Relaxed point defects in LiTiO2F (C2/m)

Each is one defect in a periodic cell, named by the atoms that it adds and removes. Nearby atoms may have rearranged, and its site needn't be the most stable one. Unless it was free, the lattice is the bulk crystal's, which may come from another functional.

One interstitial H atom (F16HLi16O32Ti16, charge -1), loosely relaxed in r2SCAN+rVV10:
81
Lattice="6.2849 -7.4205 0.0002 -7.8338 -1.4841 5.6211 -4.736 -7.4205 -5.6216" pbc="T T T"
O -2.925 -10.356 -5.02
Li 0.145 -14.837 -4.306
Li 0.142 -11.833 -4.338
F 1.177 -13.321 -4.061
F -5.12 -8.922 -4.006
Ti -3.084 -11.884 -3.925
Ti -3.155 -8.918 -3.867
Ti -3.152 -5.931 -3.863
O -1.354 -14.823 -3.095
O -1.352 -11.802 -3.144
O -1.397 -8.866 -3.114
O -1.386 -5.946 -3.113
O -3.363 -13.34 -2.507
O -3.406 -10.381 -2.46
O -3.38 -4.433 -2.455
O -3.418 -7.402 -2.416
Ti -1.592 -13.342 -1.707
Ti -1.662 -10.377 -1.676
Ti -1.675 -7.416 -1.664
Ti -1.637 -4.453 -1.677
F -5.89 -11.944 -1.58
Ti -8.009 -8.907 -1.552
F 0.307 -10.338 -1.503
F 0.302 -7.409 -1.493
F -5.916 -5.855 -1.545
F 0.328 -4.462 -1.507
F -6.004 -8.901 -1.368
Li -4.834 -13.405 -1.284
Li -4.939 -10.387 -1.276
Li 1.408 -8.875 -1.291
Li -4.959 -7.407 -1.254
Li 1.413 -5.942 -1.289
Li -4.88 -4.385 -1.27
O -1.837 -11.838 -0.574
O 4.484 -7.438 -0.572
O -1.841 -5.919 -0.553
O -1.817 -2.967 -0.567
O -7.939 -10.556 -0.514
O -1.854 -8.893 -0.549
O -7.966 -7.255 -0.518
H -9.223 -8.919 -0.424
O -4.462 -13.377 0.608
O -4.438 -10.402 0.587
O 1.922 -8.907 0.556
O -4.442 -7.426 0.591
O 1.881 -5.92 0.573
O -4.412 -4.459 0.584
O -10.921 -8.899 0.656
Li -1.376 -11.886 1.287
Li -1.352 -8.91 1.314
Li -7.678 -7.416 1.344
Li -1.361 -5.946 1.304
Li -1.418 -2.981 1.318
Li -7.681 -10.396 1.353
F -0.286 -10.409 1.479
F -0.278 -7.414 1.46
F -0.309 -4.447 1.484
F -6.583 -11.874 1.569
F -6.595 -8.911 1.565
F -6.579 -5.937 1.561
Ti -4.624 -11.874 1.702
Ti -4.626 -8.9 1.695
Ti 1.691 -7.436 1.697
Ti -4.617 -5.919 1.706
Ti -4.602 -2.947 1.709
O -2.888 -11.889 2.494
O -2.886 -8.933 2.482
O -2.875 -5.99 2.471
O -2.905 -2.982 2.529
O -4.97 -1.481 3.041
O -4.908 -10.397 3.144
O -4.904 -7.447 3.143
O -4.901 -4.475 3.138
Ti -3.171 -10.391 3.93
Ti -3.16 -7.43 3.922
Ti -3.124 -4.466 3.917
F -1.192 -7.458 4.078
F -7.49 -2.984 4.09
Li -6.408 -4.464 4.331
Li -6.371 -1.51 4.349
O -3.347 -5.981 5.038

One interstitial H atom (F16HLi16O32Ti16, atomic moments summing to 0.9 μB), loosely relaxed in r2SCAN+rVV10:
81
Lattice="6.2849 -7.4205 0.0002 -7.8338 -1.4841 5.6211 -4.736 -7.4205 -5.6216" pbc="T T T"
O -2.885 -10.414 -5.043
Li 0.136 -14.839 -4.34
Li 0.174 -11.896 -4.308
F 1.263 -13.403 -4.18
F -5.042 -8.871 -4.167
Ti -3.061 -11.849 -3.939
Ti -3.084 -5.934 -3.859
Ti -3.11 -8.916 -3.833
O -1.335 -14.832 -3.127
O -1.334 -11.876 -3.103
O -1.333 -8.893 -3.094
O -1.324 -5.959 -3.102
O -3.366 -13.386 -2.474
O -3.366 -10.407 -2.48
O -3.372 -7.417 -2.454
O -3.366 -4.446 -2.497
Ti -7.864 -8.895 -1.753
Ti -1.652 -13.357 -1.676
Ti -1.616 -10.396 -1.665
Ti -1.628 -7.415 -1.67
Ti -1.626 -4.449 -1.669
F -5.985 -11.862 -1.482
F 0.337 -10.388 -1.493
F -5.915 -8.911 -1.545
F 0.329 -7.42 -1.461
F -5.96 -5.936 -1.523
F 0.326 -4.445 -1.499
Li -4.891 -13.351 -1.286
Li -4.867 -10.407 -1.276
Li 1.414 -8.897 -1.283
Li -4.879 -7.409 -1.266
Li 1.403 -5.93 -1.281
Li -4.873 -4.457 -1.284
O -1.826 -11.876 -0.554
O -8.139 -10.335 -0.562
O -1.837 -8.915 -0.56
O -8.1 -7.451 -0.575
O 4.417 -7.413 -0.568
O -1.835 -5.925 -0.554
O -1.848 -2.967 -0.568
H -9.586 -9.034 0.142
O -10.501 -8.931 0.451
O -4.421 -13.336 0.565
O -4.426 -10.379 0.583
O 1.865 -8.9 0.586
O -4.43 -7.414 0.594
O 1.859 -5.941 0.583
O -4.427 -4.449 0.587
Li -1.381 -11.859 1.325
Li -7.644 -10.412 1.328
Li -1.397 -8.9 1.303
Li -7.647 -7.4 1.314
Li -1.388 -5.929 1.324
Li -1.371 -2.972 1.295
F -6.583 -11.892 1.526
F -0.299 -10.372 1.53
F -6.593 -8.902 1.529
F -0.308 -7.423 1.537
F -6.585 -5.918 1.527
F -0.298 -4.453 1.544
Ti -4.611 -11.901 1.669
Ti -4.628 -8.914 1.7
Ti 1.651 -7.406 1.692
Ti -4.622 -5.935 1.702
Ti -4.622 -2.961 1.69
O -2.893 -11.872 2.517
O -2.899 -8.896 2.51
O -2.902 -5.921 2.528
O -2.88 -2.972 2.498
O -4.926 -10.372 3.134
O -4.93 -7.402 3.138
O -4.921 -4.432 3.142
O -4.898 -1.485 3.131
Ti -3.214 -10.377 3.935
Ti -3.213 -7.414 3.951
Ti -3.21 -4.435 3.968
F -1.25 -7.405 4.124
F -7.531 -2.965 4.116
Li -0.201 -8.894 4.226
Li -6.434 -4.434 4.347
O -3.407 -5.921 5.067
